Relaxed structures: Ag9In4 with Cu on 7 of 36 Ag sites and Bi on 3 of 16 In sites

The cell and atoms relaxed within their starting symmetry. The learned potential PET-MAD chose the sites of any additives.

The crystal (Ag29Bi3Cu7In13), relaxed in r2SCAN:
{"group": "Cm", "cell": {"a": 13.879, "b": 14.028, "c": 9.891, "beta": 90.66}, "sites": [["Ag", "2a", 0.0039, 0, 0.344], ["Ag", "2a", 0.0183, 0.5, 0.1479], ["Ag", "2a", 0.0368, 0.5, 0.8605], ["Ag", "2a", 0.1718, 0, 0.8227], ["Ag", "2a", 0.1848, 0, 0.5268], ["Ag", "2a", 0.318, 0.5, 0.817], ["Ag", "2a", 0.4932, 0.5, 0.63], ["Ag", "4b", 0.0042, 0.1949, 0.4353], ["Ag", "4b", 0.1451, 0.3199, 0.2083], ["Ag", "4b", 0.1709, 0.1763, 0.0069], ["Ag", "4b", 0.1822, 0.3426, 0.8087], ["Ag", "4b", 0.1833, 0.3222, 0.4974], ["Ag", "4b", 0.31, 0.1683, 0.8052], ["Ag", "4b", 0.3161, 0.1674, 0.5048], ["Ag", "4b", 0.3193, 0.3268, 0.0154], ["Ag", "4b", 0.3581, 0.1893, 0.2201], ["Ag", "4b", 0.4936, 0.3986, 0.8908], ["Ag", "4b", 0.4975, 0.1681, 0.67], ["Bi", "2a", 0.3051, 0, 0.0555], ["Bi", "4b", 0.4936, 0.1905, 0.9822], ["Cu", "2a", 0.0918, 0, 0.0888], ["Cu", "2a", 0.1715, 0.5, 0.343], ["Cu", "2a", 0.3118, 0.5, 0.5208], ["Cu", "2a", 0.3347, 0, 0.348], ["Cu", "2a", 0.4073, 0.5, 0.0906], ["Cu", "4b", 0.499, 0.3477, 0.1618], ["In", "2a", 0.1345, 0.5, 0.6227], ["In", "2a", 0.2077, 0.5, 0.0563], ["In", "2a", 0.3734, 0, 0.6619], ["In", "4b", 0.0003, 0.3933, 0.3914], ["In", "4b", 0.1234, 0.1676, 0.6768], ["In", "4b", 0.1723, 0.1217, 0.2928], ["In", "4b", 0.3323, 0.3827, 0.3044], ["In", "4b", 0.3666, 0.3363, 0.6596]]}
